Relaxed structures from a DFT study of an O vacancy holding one H in amorphous InGaZnO4 (cooled at 270 K/ps)

They can include metastable forms and reference structures, such as a clean host or a free molecule. Learned potentials proposed many of the starting structures, and made any amorphous part.

A periodic cell (24 Ga, 1 H, 24 In, 95 O and 24 Zn atoms, charge -1), relaxed in r2SCAN:
168
Lattice="13.0094 0 0 0 13.0094 0 0 0 13.0094" pbc="T T T"
In 0.65 11.95 0.037
O 7.317 2.623 0.104
O 6.825 10.161 0.056
Ga 3.95 0.089 0.184
O 8.909 7.946 0.189
Ga 8.172 11.442 0.328
O 11.844 3.642 0.519
H 3.419 6.393 0.671
Zn 4.645 9.639 0.692
O 12.743 10 0.742
In 5.265 5.921 0.773
O 11.677 12.549 0.99
O 4.286 11.515 1.086
O 8.332 0.075 1.168
O 7.364 5.557 1.217
Zn 10.673 7.354 1.173
O 5.641 7.909 1.446
O 4.099 1.271 1.544
In 7.514 8.8 1.612
In 10.872 10.677 1.709
Ga 10.849 4.157 1.911
O 0.925 6.996 1.947
O 1.393 12.291 1.892
O 10.051 5.793 2.044
In 7.202 3.524 2.111
O 5.065 4.262 2.107
Zn 2.848 7.117 2.117
O 8.699 10.503 2.062
In 2.879 2.921 2.185
Zn 0.283 8.842 2.184
O 3.492 9.067 2.272
O 0.946 1.969 2.447
O 9.422 3.021 2.414
O 11.229 8.655 2.505
In 2.81 11.043 2.587
In 12.743 0.23 2.761
Zn 7.807 0.399 2.981
Zn 8.554 6.057 3.142
In 5.012 0.669 3.323
O 6.672 1.944 3.262
O 12.002 4.347 3.416
Ga 4.923 8.443 3.413
O 1.829 4.357 3.621
Zn 0.489 5.973 3.637
O 4.168 6.74 3.61
O 6.652 8.995 3.58
O 1.191 9.912 3.575
O 11.391 11.572 3.589
Ga 0.264 3.054 3.74
O 6.425 12.237 3.666
Zn 5.367 5.113 3.842
Zn 7.459 10.708 3.821
O 11.76 1.68 4.039
Ga 9.979 2.179 3.974
O 7.33 4.872 3.965
O 3.67 12.114 4.145
O 3.482 1.957 4.154
O 9.059 7.673 4.222
O 9.217 0.555 4.27
Ga 10.884 8.12 4.262
O 11.906 6.621 4.704
Ga 10.112 12.099 4.847
O 0.603 12.798 4.761
Zn 2.362 0.482 4.881
O 1.563 7.286 4.944
Ga 2.144 9.004 4.897
O 4.02 9.206 5.012
Zn 10.927 5.007 5.154
O 8.834 10.836 5.182
In 12.837 10.916 5.205
O 9.768 3.348 5.359
In 2.85 3.49 5.423
Zn 3.217 6.335 5.425
O 11.813 9.183 5.407
O 0.899 2.554 5.465
O 4.529 4.692 5.514
Zn 8.041 4.205 5.704
Zn 12.467 0.981 5.868
Ga 8.267 7.345 5.886
In 4.208 11.214 5.987
O 1.538 10.15 6.226
O 9.189 5.811 6.315
O 6.496 7.028 6.305
Zn 12.847 7.607 6.3
O 11.268 12.348 6.281
O 1.958 5.014 6.625
O 6.153 10.443 6.574
O 3.062 12.868 6.614
Ga 7.999 10.473 6.765
O 11.663 4.495 6.947
O 6.831 3.571 7.051
O 4.03 6.866 7.179
In 5.191 8.591 7.153
O 8.444 8.71 7.162
Zn 10.429 2.88 7.273
In 0.491 3.63 7.291
In 5.623 5.261 7.283
O 12.24 1.924 7.575
O 11.38 7.549 7.574
O 3.688 10.062 7.715
O 9.325 1.424 7.825
O 2.49 2.374 7.827
O 1.155 7.851 7.901
Zn 10.189 12.739 7.892
Ga 1.739 9.602 8.047
In 10.505 5.795 8.107
O 8.721 11.458 8.121
Ga 2.522 0.551 8.174
In 2.402 6.281 8.371
O 12.948 10.312 8.461
In 7.688 2.406 8.56
O 9.313 4.058 8.777
O 4.227 4.648 8.93
Zn 11.854 8.748 8.878
In 7.788 7.929 8.984
O 1.295 4.52 9.143
O 6.843 5.874 9.143
O 0.976 0.192 9.246
O 5.785 8.427 9.24
O 6.719 0.652 9.268
Ga 2.892 3.451 9.261
Zn 12.191 1.459 9.426
O 3.687 12.918 9.425
Zn 3.906 10.903 9.499
O 9.335 6.775 9.643
Ga 12.881 11.706 9.591
O 11.249 12.716 9.645
In 7.694 11.794 9.839
O 11.82 5.761 9.946
O 2.301 9.873 9.871
Ga 8.293 4.934 10.033
O 3.259 6.903 10.229
Ga 5.251 0.246 10.271
O 7.102 3.399 10.397
In 5.137 6.001 10.41
O 8.054 9.612 10.395
O 5.641 11.355 10.387
O 12.259 2.977 10.603
Ga 0.073 4.623 10.566
O 11.12 8.612 10.714
O 2.666 2.61 10.845
Zn 1.654 0.976 11.041
Ga 2.687 8.475 11.045
Ga 10.713 6.668 11.08
In 6.096 9.291 11.204
O 12.669 11.15 11.336
Zn 9.51 9.258 11.622
O 9.179 5.384 11.676
O 8.201 12.616 11.685
Ga 6.011 2.91 11.831
O 5.129 1.175 11.854
O 6.429 6.93 11.878
O 4.191 9.072 11.931
In 10.947 12.52 11.867
O 12.892 0.84 12.003
O 4.894 4.444 12.031
O 1.148 5.057 11.968
Zn 12.598 9.16 11.953
O 10.16 1.464 12.116
O 1.237 8.179 12.069
O 2.486 12.695 12.183
Ga 11.804 2.355 12.314
In 2.698 3.802 12.604
Ga 8.451 1.218 12.746
Ga 8.041 6.344 12.713
O 11.676 6.909 12.659
O 9.908 10.825 12.692
Zn 0.588 6.579 13.001

A periodic cell (24 Ga, 1 H, 24 In, 95 O and 24 Zn atoms, charge -1), relaxed in HSE06:
168
Lattice="13.0094 0 0 0 13.0094 0 0 0 13.0094" pbc="T T T"
O 6.837 10.187 0.018
O 7.324 2.63 0.101
In 0.648 11.949 0.058
Ga 3.944 0.072 0.186
O 8.897 7.958 0.186
Ga 8.18 11.464 0.309
O 11.814 3.63 0.53
H 3.443 6.369 0.662
Zn 4.598 9.61 0.67
O 12.734 9.998 0.742
In 5.3 5.941 0.766
O 11.685 12.536 1.005
O 4.256 11.487 1.064
O 8.339 0.088 1.155
Zn 10.666 7.352 1.172
O 7.412 5.593 1.256
O 5.634 7.934 1.42
O 4.072 1.238 1.557
In 7.491 8.84 1.567
In 10.866 10.675 1.703
Ga 10.845 4.158 1.931
O 0.937 6.998 1.94
O 1.379 12.266 1.912
O 8.702 10.509 2.031
In 2.795 2.85 2.149
In 7.211 3.539 2.115
O 5.136 4.301 2.078
O 10.08 5.801 2.076
Zn 2.859 7.106 2.126
Zn 0.282 8.842 2.185
O 3.48 9.072 2.275
O 0.893 1.945 2.449
O 9.42 3.031 2.442
O 11.224 8.66 2.506
In 2.82 11.05 2.599
In 12.73 0.203 2.779
Zn 7.803 0.422 2.965
Zn 8.544 6.076 3.13
O 6.659 1.958 3.246
In 5.009 0.693 3.332
O 11.991 4.328 3.441
Ga 4.923 8.459 3.398
O 6.649 9.013 3.533
O 1.806 4.329 3.59
Zn 0.491 5.969 3.627
O 4.2 6.751 3.602
O 1.195 9.912 3.576
O 11.379 11.564 3.59
O 6.413 12.252 3.613
Ga 0.239 3.03 3.754
Zn 5.39 5.112 3.834
Zn 7.443 10.723 3.811
Ga 9.979 2.182 3.994
O 7.35 4.87 3.98
O 11.752 1.66 4.053
O 3.458 1.954 4.139
O 9.067 7.665 4.249
O 3.677 12.116 4.153
O 9.215 0.556 4.259
Ga 10.886 8.11 4.258
O 11.922 6.624 4.707
Ga 10.101 12.099 4.843
O 0.595 12.781 4.774
Zn 2.361 0.472 4.907
O 1.598 7.276 4.919
Ga 2.143 9 4.892
O 4.014 9.215 4.994
Zn 10.942 5.009 5.185
O 8.806 10.858 5.182
In 12.833 10.9 5.189
O 9.778 3.334 5.388
In 2.839 3.523 5.357
Zn 3.253 6.356 5.421
O 11.805 9.181 5.402
O 0.91 2.55 5.464
O 4.531 4.693 5.503
Zn 8.057 4.211 5.714
Zn 12.456 0.963 5.878
Ga 8.287 7.339 5.912
In 4.208 11.204 5.98
O 1.514 10.127 6.224
O 9.214 5.812 6.334
O 6.518 7.026 6.34
Zn 12.839 7.609 6.306
O 11.246 12.343 6.28
O 1.976 4.989 6.625
O 6.146 10.435 6.555
O 3.064 12.848 6.631
Ga 7.988 10.473 6.765
O 11.687 4.499 6.975
O 6.839 3.589 7.07
O 4.053 6.862 7.181
In 5.205 8.59 7.165
O 8.443 8.718 7.174
Zn 10.434 2.886 7.297
In 0.509 3.616 7.286
In 5.62 5.26 7.284
O 12.246 1.926 7.575
O 11.387 7.543 7.595
O 3.688 10.05 7.686
O 9.33 1.439 7.887
O 2.465 2.357 7.859
O 1.187 7.826 7.869
Zn 10.176 12.742 7.898
Ga 1.734 9.58 8.038
In 10.52 5.794 8.126
O 8.692 11.474 8.117
Ga 2.516 0.544 8.182
In 2.421 6.265 8.355
O 12.957 10.298 8.489
In 7.685 2.423 8.573
O 9.308 4.078 8.787
O 4.23 4.626 8.927
Zn 11.817 8.766 8.888
In 7.794 7.94 8.994
O 1.299 4.527 9.139
O 6.829 5.891 9.166
O 5.815 8.48 9.225
O 0.977 0.181 9.257
O 6.705 0.676 9.265
Ga 2.883 3.446 9.268
Zn 12.187 1.452 9.424
O 3.684 12.918 9.429
Zn 3.901 10.911 9.459
O 9.334 6.786 9.639
Ga 12.886 11.701 9.603
O 11.257 12.703 9.653
O 2.323 9.846 9.844
In 7.692 11.829 9.832
Ga 8.287 4.953 10.035
O 11.816 5.749 9.966
O 3.286 6.885 10.207
Ga 5.246 0.256 10.266
O 7.099 3.41 10.403
In 5.133 5.943 10.429
O 8.053 9.629 10.391
O 5.645 11.373 10.353
O 12.275 2.97 10.61
Ga 0.083 4.617 10.566
O 11.11 8.614 10.726
O 2.648 2.62 10.858
Ga 2.703 8.454 11.018
Zn 1.641 0.98 11.055
Ga 10.715 6.671 11.086
In 6.089 9.361 11.17
O 12.69 11.159 11.349
Zn 9.503 9.281 11.621
O 9.181 5.407 11.669
O 8.164 12.637 11.675
Ga 6.012 2.901 11.835
O 5.126 1.166 11.856
O 6.404 6.835 11.917
O 4.208 9.064 11.895
In 10.98 12.528 11.877
O 12.878 0.84 12.02
O 4.867 4.404 12.025
O 1.154 5.043 11.974
O 1.252 8.172 12.04
Zn 12.611 9.159 11.954
O 10.163 1.45 12.111
O 2.465 12.705 12.205
Ga 11.794 2.359 12.315
In 2.716 3.812 12.608
Ga 8.453 1.224 12.736
Ga 8.05 6.344 12.725
O 11.679 6.924 12.659
O 9.913 10.859 12.674
Zn 0.594 6.583 12.988

A periodic cell (24 Ga, 24 In, 96 O and 24 Zn atoms), relaxed in r2SCAN:
168
Lattice="13.0094 0 0 0 13.0094 0 0 0 13.0094" pbc="T T T"
O 6.774 10.257 0.032
O 7.451 2.636 0.071
In 0.978 12.069 0.058
O 11.605 3.744 0.295
Ga 8.683 6.018 0.266
In 5.401 6.155 0.308
O 8.851 7.892 0.281
Ga 8.14 11.487 0.327
O 3.493 2.421 0.605
O 3.462 5.614 0.718
Zn 3.701 9.102 0.667
O 1.968 10.348 0.724
O 12.155 9.318 0.76
O 11.95 12.223 1.01
O 7.169 5.354 1.119
O 8.491 0.107 1.186
Zn 10.972 7.66 1.172
O 5.416 7.918 1.385
In 7.329 8.842 1.492
O 4.345 12.762 1.495
Zn 0.813 9.035 1.728
Ga 10.866 4.177 1.837
O 9.801 5.739 1.798
In 10.746 10.564 1.783
O 0.978 6.981 1.88
O 1.571 12.96 1.992
O 0.248 2.219 2.138
In 7.461 3.485 2.104
O 8.559 10.536 2.051
In 2.279 2.043 2.175
Zn 2.639 5.888 2.42
In 2.823 11.308 2.429
O 9.522 2.992 2.469
O 3.52 9.302 2.531
O 10.71 8.658 2.739
In 12.571 0.25 2.759
Zn 7.825 0.365 2.945
O 6.546 1.915 2.963
O 1.984 4.15 3.197
In 5.053 0.495 3.328
Zn 8.739 6.146 3.343
O 11.937 4.582 3.352
Ga 4.849 8.347 3.355
Zn 0.089 6.522 3.514
O 6.604 8.877 3.503
O 1.11 10.076 3.46
O 11.271 11.632 3.59
Ga 0.108 3.209 3.686
O 4.196 6.57 3.663
Zn 7.417 10.586 3.832
O 7.475 4.809 3.917
O 6.559 12.25 3.865
O 3.395 1.721 3.961
O 11.737 1.747 4.145
Ga 9.963 2.159 4.074
O 3.692 11.996 4.195
O 9.149 0.566 4.345
Zn 5.764 5.617 4.362
O 8.931 7.65 4.473
Ga 10.675 8.299 4.494
Ga 2.143 9.076 4.66
O 0.549 12.841 4.707
O 11.722 6.753 4.817
O 1.492 7.36 4.776
Ga 10.017 12.069 4.915
Zn 2.359 0.324 4.958
In 2.941 3.544 5.038
O 4.007 9.009 5.09
In 12.829 10.924 5.114
O 0.989 2.664 5.243
O 8.821 10.711 5.221
Zn 10.905 5.055 5.261
O 9.819 3.348 5.432
Zn 3.12 6.45 5.418
O 4.717 4.408 5.46
O 11.72 9.299 5.567
Zn 8.087 4.13 5.788
Zn 12.41 0.928 5.87
O 6.409 6.703 6.036
In 4.16 11.075 6.005
Ga 8.186 7.184 6.077
O 1.547 10.147 6.115
O 11.242 12.317 6.282
O 2.053 4.996 6.434
O 9.202 5.714 6.431
Zn 12.761 7.723 6.36
O 6.117 10.334 6.555
O 3.019 12.749 6.656
Ga 7.952 10.377 6.803
O 11.785 4.507 6.947
O 6.914 3.401 7.081
O 4.061 6.745 7.137
In 5.173 8.489 7.127
In 0.627 3.583 7.151
Zn 10.546 2.879 7.342
In 5.597 5.012 7.303
O 8.164 8.575 7.282
O 12.374 1.91 7.511
O 11.282 7.586 7.635
O 3.657 9.962 7.732
O 2.472 2.324 7.797
O 1.159 7.829 7.766
O 9.548 1.344 7.929
Ga 1.701 9.591 7.942
Zn 10.252 12.573 7.966
O 8.747 11.326 8.15
Ga 2.534 0.52 8.191
In 10.602 5.751 8.18
In 2.356 6.238 8.259
O 12.904 10.265 8.456
In 7.849 2.274 8.566
O 9.446 4.015 8.791
O 4.237 4.632 8.903
O 1.315 4.5 9.049
Zn 11.726 8.786 8.955
O 6.892 5.798 9.056
O 6.814 0.537 9.194
Ga 2.917 3.422 9.188
In 7.758 7.87 9.208
O 5.699 8.313 9.222
O 1.019 0.153 9.287
Zn 12.177 1.354 9.333
O 3.764 12.909 9.376
Zn 3.861 10.893 9.478
O 9.347 6.677 9.701
Ga 0.006 11.611 9.654
O 11.351 12.593 9.701
O 2.181 9.927 9.803
In 7.726 11.69 9.887
Ga 8.362 4.9 10.032
O 11.889 5.725 9.983
O 3.121 6.883 10.12
Ga 5.337 0.203 10.203
In 5.118 6.25 10.158
O 7.327 3.31 10.338
O 5.622 11.296 10.35
O 12.339 2.857 10.532
Ga 0.125 4.524 10.524
O 7.998 9.567 10.487
O 2.728 2.675 10.809
O 11.049 8.535 10.796
Ga 2.515 8.459 10.901
Zn 1.619 1.112 11.018
Ga 10.731 6.566 11.136
In 5.972 9.318 11.32
O 12.847 11.126 11.439
O 5.296 1.297 11.704
Ga 6.208 2.986 11.738
O 9.228 5.289 11.724
O 6.261 7.16 11.675
O 8.027 12.638 11.715
O 5.092 4.475 11.815
Zn 9.442 9.18 11.757
O 1.101 8.03 11.928
O 3.985 9.05 11.858
Zn 12.591 9.187 11.902
O 1.116 4.851 12.025
In 11.134 12.405 11.959
O 12.99 0.851 12.128
O 10.259 1.308 12.115
O 2.667 12.897 12.095
Ga 11.83 2.33 12.267
In 3.015 4.078 12.387
Ga 8.518 1.181 12.698
O 9.86 10.852 12.688
O 11.587 6.604 12.768
Ga 4.013 0.719 12.987
Zn 0.545 6.456 12.962

A periodic cell (24 Ga, 1 H, 24 In, 95 O and 24 Zn atoms, charge +1), relaxed in r2SCAN:
168
Lattice="13.0094 0 0 0 13.0094 0 0 0 13.0094" pbc="T T T"
Ga 3.807 0.729 0.047
Zn 0.559 6.527 0
O 6.818 10.239 0.027
In 0.654 12.004 0.017
O 7.342 2.58 0.075
O 8.816 7.87 0.215
Ga 8.232 11.431 0.303
O 3.291 2.477 0.479
O 11.834 3.646 0.539
In 5 6.134 0.505
Zn 4.247 9.234 0.591
O 12.792 10.016 0.746
O 11.655 12.548 0.973
O 8.435 0.058 1.125
O 6.992 5.397 1.089
Zn 10.588 7.362 1.209
O 5.524 7.955 1.375
In 7.423 8.846 1.53
H 4.646 4.22 1.644
In 10.908 10.657 1.698
O 4.155 12.995 1.679
Ga 10.804 4.189 1.882
O 0.938 6.929 1.928
O 1.317 12.361 1.892
O 9.869 5.764 1.99
O 8.732 10.459 2.04
In 7.306 3.48 2.074
Zn 0.435 8.848 2.114
O 3.731 9.566 2.304
O 0.865 2.041 2.435
In 2.835 2.699 2.443
O 9.449 3 2.424
O 4.911 3.778 2.465
O 11.27 8.628 2.521
In 2.869 11.373 2.626
In 12.663 0.272 2.744
Zn 2.57 6.207 2.793
Zn 7.912 0.282 2.931
O 6.763 1.848 3.163
Zn 8.6 6.112 3.322
In 5.164 0.569 3.443
O 12.007 4.494 3.391
Ga 4.901 8.475 3.361
O 2.046 4.382 3.486
O 4.3 6.693 3.542
O 6.68 8.885 3.521
O 1.258 9.952 3.522
Zn 0.1 6.209 3.557
O 11.411 11.577 3.582
Ga 0.185 3.125 3.729
O 6.571 12.13 3.687
Zn 7.548 10.563 3.836
O 7.374 4.81 3.916
Zn 5.473 5.15 3.876
O 11.76 1.756 4.038
Ga 9.954 2.163 4.004
O 3.542 1.82 4.248
O 9.254 0.519 4.288
O 9.053 7.73 4.307
Ga 10.834 8.268 4.296
O 3.783 12.103 4.311
O 1.739 7.181 4.602
O 0.623 12.856 4.728
O 11.8 6.739 4.843
Ga 2.169 8.953 4.799
Ga 10.141 12.057 4.878
Zn 2.402 0.398 5.022
O 4.038 9.108 5.01
In 12.916 10.945 5.144
Zn 10.858 5.071 5.224
O 8.902 10.749 5.215
O 0.923 2.672 5.389
O 9.795 3.36 5.366
O 11.792 9.283 5.448
In 2.928 3.437 5.497
O 4.568 4.672 5.511
Zn 3.283 6.328 5.482
Zn 8.06 4.168 5.715
Zn 12.471 1 5.86
Ga 8.271 7.333 5.962
In 4.194 11.096 6.073
O 1.563 10.068 6.167
O 9.187 5.789 6.33
O 6.495 6.957 6.27
O 11.326 12.36 6.271
Zn 12.659 7.745 6.435
O 1.999 5.021 6.587
O 6.167 10.389 6.627
O 2.956 12.693 6.723
Ga 8.017 10.447 6.79
O 11.691 4.576 6.947
O 6.851 3.486 7.017
In 0.492 3.686 7.239
O 4.054 6.849 7.205
In 5.249 8.527 7.181
O 8.378 8.676 7.24
Zn 10.457 2.914 7.299
In 5.678 5.198 7.273
O 12.287 1.973 7.542
O 2.58 2.343 7.698
O 11.209 7.669 7.685
O 9.39 1.394 7.768
O 1.129 7.807 7.766
O 3.689 9.942 7.763
Zn 10.237 12.703 7.881
Ga 1.699 9.563 7.997
O 8.772 11.43 8.122
Ga 2.518 0.539 8.219
In 10.548 5.813 8.178
In 2.388 6.269 8.334
O 12.92 10.309 8.438
In 7.728 2.3 8.492
O 9.424 4.055 8.744
O 4.242 4.673 8.842
Zn 11.727 8.859 8.988
Ga 2.946 3.435 9.131
O 1.318 4.498 9.108
O 6.938 5.792 9.111
In 7.825 7.872 9.073
O 6.719 0.582 9.225
O 0.969 0.23 9.264
O 5.767 8.263 9.315
Zn 12.182 1.47 9.392
Zn 3.848 10.866 9.52
O 3.674 12.876 9.459
Ga 12.909 11.711 9.578
O 11.276 12.717 9.631
O 9.369 6.727 9.745
O 2.203 9.845 9.83
In 7.722 11.76 9.825
Ga 8.375 4.842 10.042
O 11.876 5.769 10.007
Ga 5.265 0.182 10.249
In 5.186 6.147 10.245
O 3.189 6.844 10.23
O 7.329 3.249 10.336
O 5.649 11.3 10.341
O 8.054 9.583 10.4
O 12.284 2.959 10.599
Ga 0.119 4.583 10.56
O 2.699 2.626 10.722
O 11.115 8.583 10.817
Ga 2.582 8.435 10.967
Zn 1.627 1.044 11.057
Ga 10.72 6.609 11.163
In 6.097 9.319 11.235
O 12.695 11.16 11.326
O 8.296 12.596 11.64
Ga 6.151 2.894 11.698
O 5.053 4.391 11.677
O 9.117 5.313 11.745
Zn 9.471 9.199 11.67
O 5.192 1.219 11.778
O 4.093 9.164 11.799
In 10.934 12.508 11.84
O 6.383 7.022 11.851
O 12.919 0.856 12.034
O 1.152 4.959 12.036
Zn 12.607 9.192 11.975
O 10.199 1.472 12.077
O 1.211 8.136 12.086
In 3.011 4.105 12.233
O 2.535 12.745 12.195
Ga 11.824 2.362 12.322
Ga 8.502 1.206 12.704
O 9.948 10.776 12.682
Ga 7.928 6.254 12.754
O 11.637 6.813 12.754

A periodic cell (24 Ga, 1 H, 24 In, 95 O and 24 Zn atoms, charge +1), relaxed in HSE06:
168
Lattice="13.0094 0 0 0 13.0094 0 0 0 13.0094" pbc="T T T"
O 6.81 10.239 0.013
In 0.659 12.009 0.034
Ga 3.803 0.743 0.061
O 7.347 2.579 0.063
O 8.802 7.869 0.219
Ga 8.219 11.445 0.287
O 3.268 2.485 0.491
In 5.006 6.142 0.503
O 11.808 3.615 0.55
Zn 4.306 9.266 0.58
O 12.777 10.018 0.747
O 11.671 12.543 0.989
O 8.428 0.061 1.118
O 6.992 5.385 1.074
Zn 10.58 7.352 1.203
O 5.539 7.955 1.363
In 7.423 8.864 1.514
H 4.636 4.212 1.637
In 10.9 10.664 1.692
O 4.152 13.003 1.685
Ga 10.802 4.183 1.897
O 0.94 6.929 1.929
O 1.315 12.33 1.909
O 9.884 5.762 2.014
O 8.732 10.468 2.013
In 7.309 3.482 2.064
Zn 0.422 8.848 2.115
O 3.76 9.598 2.287
In 2.82 2.712 2.448
O 9.444 3.007 2.446
O 0.869 2.021 2.459
O 4.898 3.78 2.457
O 11.248 8.637 2.512
In 2.883 11.378 2.637
In 12.675 0.251 2.76
Zn 2.59 6.221 2.773
Zn 7.903 0.302 2.926
O 6.742 1.858 3.134
Zn 8.596 6.113 3.327
Ga 4.904 8.492 3.349
In 5.156 0.581 3.439
O 12.014 4.47 3.4
O 2.061 4.395 3.482
O 4.317 6.71 3.534
O 6.681 8.907 3.489
O 1.266 9.943 3.522
Zn 0.131 6.175 3.567
O 11.406 11.572 3.583
Ga 0.161 3.087 3.744
O 6.563 12.157 3.694
Zn 7.536 10.584 3.827
O 7.371 4.805 3.909
Zn 5.465 5.138 3.865
O 11.757 1.731 4.043
Ga 9.956 2.161 4.015
O 3.532 1.828 4.243
O 9.258 0.517 4.276
O 9.056 7.719 4.326
Ga 10.836 8.254 4.284
O 3.784 12.111 4.318
O 1.76 7.18 4.596
O 0.621 12.839 4.749
O 11.813 6.737 4.826
Ga 2.173 8.951 4.799
Ga 10.134 12.055 4.875
Zn 2.406 0.396 5.043
O 4.036 9.124 4.992
In 12.916 10.925 5.122
Zn 10.873 5.073 5.248
O 8.88 10.768 5.22
O 0.93 2.678 5.391
O 9.804 3.35 5.379
O 11.782 9.282 5.431
In 2.92 3.461 5.466
O 4.569 4.674 5.512
Zn 3.3 6.337 5.477
Zn 8.069 4.171 5.712
Zn 12.456 0.976 5.876
Ga 8.284 7.33 5.984
In 4.21 11.093 6.065
O 1.538 10.046 6.165
O 9.2 5.787 6.332
O 6.511 6.958 6.312
O 11.3 12.357 6.275
Zn 12.653 7.749 6.432
O 2.01 5.006 6.595
O 6.164 10.374 6.623
O 2.983 12.687 6.735
Ga 8.012 10.444 6.795
O 6.857 3.501 7.027
O 11.709 4.585 6.965
In 0.499 3.682 7.236
O 4.059 6.853 7.203
In 5.252 8.525 7.199
Zn 10.449 2.922 7.32
In 5.673 5.199 7.274
O 8.382 8.679 7.253
O 12.285 1.982 7.542
O 2.577 2.334 7.71
O 11.219 7.659 7.693
O 3.69 9.94 7.739
O 9.378 1.406 7.811
O 1.142 7.793 7.758
Zn 10.216 12.706 7.894
Ga 1.698 9.547 7.993
O 8.741 11.44 8.129
Ga 2.528 0.536 8.223
In 10.562 5.814 8.191
In 2.398 6.265 8.326
In 7.7 2.292 8.489
O 12.931 10.3 8.464
O 9.433 4.077 8.746
O 4.242 4.671 8.835
Zn 11.721 8.857 8.993
Ga 2.942 3.438 9.126
O 1.318 4.502 9.101
O 6.933 5.795 9.126
In 7.828 7.869 9.077
O 6.693 0.586 9.221
O 0.974 0.225 9.262
O 5.783 8.267 9.309
Zn 12.188 1.464 9.389
Zn 3.847 10.866 9.497
O 3.667 12.874 9.474
Ga 12.917 11.71 9.584
O 11.285 12.707 9.639
O 9.375 6.741 9.739
O 2.223 9.821 9.813
In 7.701 11.77 9.825
Ga 8.371 4.842 10.034
O 11.873 5.757 10.02
In 5.186 6.13 10.249
O 3.206 6.845 10.212
Ga 5.255 0.179 10.26
O 7.329 3.246 10.325
O 5.647 11.299 10.329
O 8.046 9.584 10.398
O 12.295 2.953 10.606
Ga 0.127 4.578 10.559
O 2.688 2.638 10.719
O 11.116 8.585 10.827
Ga 2.6 8.427 10.963
Zn 1.627 1.041 11.06
Ga 10.72 6.609 11.162
In 6.096 9.322 11.215
O 12.721 11.172 11.337
O 8.215 12.604 11.642
Ga 6.154 2.893 11.691
O 5.041 4.374 11.66
O 9.102 5.332 11.729
Zn 9.474 9.222 11.66
O 5.18 1.226 11.781
O 6.371 7.013 11.845
O 4.105 9.165 11.789
In 10.977 12.51 11.852
O 12.907 0.85 12.039
O 1.167 4.957 12.029
Zn 12.624 9.197 11.974
O 10.194 1.441 12.071
O 1.221 8.133 12.07
In 3.015 4.097 12.231
O 2.524 12.763 12.224
Ga 11.808 2.356 12.316
Ga 8.491 1.195 12.693
Ga 7.915 6.261 12.743
O 9.941 10.814 12.662
O 11.634 6.807 12.751
Zn 0.563 6.531 13.003
